Relaxed structures: Fm-3m Ag(100) on P63/mmc Sr(10-10)

15 cells of Ag(100) on 4 of Sr(10-10), with [011] along [1-210]; the film is strained by −1.3% and −1.6% in the plane and +2.0% along its normal. The learned potential PET-MAD placed the film on the substrate, for up to three pairs of terminations. DFT then relaxed up to 6 Å on each side of the interface, with the rest of the substrate held and the rest of the film rigid, and the same atoms of each slab alone.

The interface (Ag90Sr32), relaxed in r2SCAN+rVV10:
122
Lattice="8.5509 0 0 0 14.2045 0 0 0 38.4" pbc="T T F"
Sr 2.14 5.324 6.884
Sr 6.415 5.324 6.884
Sr 2.14 12.426 6.884
Sr 6.415 12.426 6.884
Sr 0.001 1.772 8.077
Sr 4.277 1.772 8.077
Sr 0.001 8.874 8.077
Sr 4.277 8.874 8.077
Sr 0.002 5.329 10.522
Sr 4.278 5.329 10.522
Sr 0.002 12.432 10.522
Sr 4.278 12.432 10.522
Sr 2.138 1.776 11.766
Sr 6.413 1.776 11.766
Sr 2.138 8.878 11.766
Sr 6.413 8.878 11.766
Sr 2.138 5.327 14.234
Sr 6.413 5.327 14.234
Sr 2.138 12.429 14.234
Sr 6.413 12.429 14.234
Sr 0.004 1.78 15.245
Sr 4.276 1.795 15.22
Sr 0.002 8.907 15.239
Sr 4.282 8.908 15.194
Sr 4.308 5.686 18.166
Sr 4.321 12.711 18.197
Sr 8.535 5.75 18.3
Sr 0 12.644 18.279
Sr 6.377 2.153 18.64
Sr 2.233 9.194 18.627
Sr 6.325 9.2 18.63
Sr 2.186 2.166 18.66
Ag 4.09 7.647 20.948
Ag 6.869 4.742 20.986
Ag 4.1 10.567 20.981
Ag 6.849 13.457 20.991
Ag 4.039 4.739 21.111
Ag 1.223 4.755 21.064
Ag 6.946 7.535 21.089
Ag 1.194 7.592 21.061
Ag 1.194 10.632 21.096
Ag 6.954 10.682 21.142
Ag 1.221 13.437 21.1
Ag 4.113 1.958 21.172
Ag 4.024 13.404 21.179
Ag 1.146 1.985 21.383
Ag 6.954 1.981 21.453
Ag 2.651 9.091 23.099
Ag 5.501 9.085 23.1
Ag 8.346 9.097 23.125
Ag 5.476 6.245 23.163
Ag 8.342 6.246 23.196
Ag 2.648 6.258 23.152
Ag 2.64 11.928 23.2
Ag 5.48 11.934 23.203
Ag 8.344 11.956 23.229
Ag 5.472 0.535 23.298
Ag 8.334 0.504 23.331
Ag 2.64 0.564 23.291
Ag 2.647 3.426 23.263
Ag 5.469 3.44 23.279
Ag 8.338 3.485 23.317
Ag 1.211 1.998 25.324
Ag 4.06 1.996 25.328
Ag 6.91 1.995 25.321
Ag 1.223 4.862 25.314
Ag 4.058 4.862 25.301
Ag 6.903 4.862 25.318
Ag 1.22 7.686 25.253
Ag 4.067 7.685 25.253
Ag 6.913 7.683 25.255
Ag 1.214 10.491 25.267
Ag 4.063 10.488 25.261
Ag 6.909 10.493 25.266
Ag 1.221 13.328 25.331
Ag 4.059 13.325 25.317
Ag 6.903 13.326 25.333
Ag 2.638 0.569 27.376
Ag 5.488 0.569 27.376
Ag 8.338 0.569 27.376
Ag 2.638 3.41 27.376
Ag 5.488 3.41 27.376
Ag 8.338 3.41 27.376
Ag 2.638 6.251 27.376
Ag 5.488 6.251 27.376
Ag 8.338 6.251 27.376
Ag 2.638 9.091 27.376
Ag 5.488 9.091 27.376
Ag 8.338 9.091 27.376
Ag 2.638 11.932 27.376
Ag 5.488 11.932 27.376
Ag 8.338 11.932 27.376
Ag 1.211 1.987 29.465
Ag 4.061 1.987 29.465
Ag 6.911 1.987 29.465
Ag 1.211 4.827 29.465
Ag 4.061 4.827 29.465
Ag 6.911 4.827 29.465
Ag 1.211 7.668 29.465
Ag 4.061 7.668 29.465
Ag 6.911 7.668 29.465
Ag 1.211 10.509 29.465
Ag 4.061 10.509 29.465
Ag 6.911 10.509 29.465
Ag 1.211 13.35 29.465
Ag 4.061 13.35 29.465
Ag 6.911 13.35 29.465
Ag 2.635 0.568 31.516
Ag 5.485 0.568 31.516
Ag 8.335 0.568 31.516
Ag 2.635 3.409 31.516
Ag 5.485 3.409 31.516
Ag 8.335 3.409 31.516
Ag 2.635 6.25 31.516
Ag 5.485 6.25 31.516
Ag 8.335 6.25 31.516
Ag 2.635 9.09 31.516
Ag 5.485 9.09 31.516
Ag 8.335 9.09 31.516
Ag 2.635 11.931 31.516
Ag 5.485 11.931 31.516
Ag 8.335 11.931 31.516

The strained slab of Fm-3m Ag(100) alone (Ag90), relaxed in r2SCAN+rVV10:
90
Lattice="8.5509 0 0 0 14.2045 0 0 0 24" pbc="T T F"
Ag 1.211 1.989 6.872
Ag 4.061 1.989 6.872
Ag 6.912 1.989 6.872
Ag 1.211 4.83 6.872
Ag 4.061 4.83 6.872
Ag 6.912 4.83 6.872
Ag 1.211 7.671 6.872
Ag 4.061 7.671 6.872
Ag 6.912 7.671 6.872
Ag 1.211 10.512 6.872
Ag 4.061 10.512 6.872
Ag 6.912 10.512 6.872
Ag 1.211 13.353 6.872
Ag 4.061 13.353 6.872
Ag 6.912 13.353 6.872
Ag 2.637 0.569 8.901
Ag 5.487 0.569 8.901
Ag 8.337 0.569 8.901
Ag 2.637 3.409 8.901
Ag 5.487 3.409 8.901
Ag 8.337 3.409 8.901
Ag 2.637 6.25 8.901
Ag 5.487 6.25 8.901
Ag 8.337 6.25 8.901
Ag 2.637 9.091 8.901
Ag 5.487 9.091 8.901
Ag 8.337 9.091 8.901
Ag 2.637 11.932 8.901
Ag 5.487 11.932 8.901
Ag 8.337 11.932 8.901
Ag 1.212 1.989 10.978
Ag 4.062 1.989 10.978
Ag 6.913 1.989 10.978
Ag 1.212 4.83 10.978
Ag 4.062 4.83 10.978
Ag 6.913 4.83 10.978
Ag 1.212 7.671 10.978
Ag 4.062 7.671 10.978
Ag 6.913 7.671 10.978
Ag 1.212 10.512 10.978
Ag 4.062 10.512 10.978
Ag 6.913 10.512 10.978
Ag 1.212 13.353 10.978
Ag 4.062 13.353 10.978
Ag 6.913 13.353 10.978
Ag 2.638 0.569 13.041
Ag 5.488 0.569 13.041
Ag 8.338 0.569 13.041
Ag 2.638 3.41 13.041
Ag 5.488 3.41 13.041
Ag 8.338 3.41 13.041
Ag 2.638 6.251 13.041
Ag 5.488 6.251 13.041
Ag 8.338 6.251 13.041
Ag 2.638 9.091 13.041
Ag 5.488 9.091 13.041
Ag 8.338 9.091 13.041
Ag 2.638 11.932 13.041
Ag 5.488 11.932 13.041
Ag 8.338 11.932 13.041
Ag 1.211 1.987 15.13
Ag 4.061 1.987 15.13
Ag 6.911 1.987 15.13
Ag 1.211 4.827 15.13
Ag 4.061 4.827 15.13
Ag 6.911 4.827 15.13
Ag 1.211 7.668 15.13
Ag 4.061 7.668 15.13
Ag 6.911 7.668 15.13
Ag 1.211 10.509 15.13
Ag 4.061 10.509 15.13
Ag 6.911 10.509 15.13
Ag 1.211 13.35 15.13
Ag 4.061 13.35 15.13
Ag 6.911 13.35 15.13
Ag 2.635 0.568 17.181
Ag 5.485 0.568 17.181
Ag 8.335 0.568 17.181
Ag 2.635 3.409 17.181
Ag 5.485 3.409 17.181
Ag 8.335 3.409 17.181
Ag 2.635 6.25 17.181
Ag 5.485 6.25 17.181
Ag 8.335 6.25 17.181
Ag 2.635 9.09 17.181
Ag 5.485 9.09 17.181
Ag 8.335 9.09 17.181
Ag 2.635 11.931 17.181
Ag 5.485 11.931 17.181
Ag 8.335 11.931 17.181
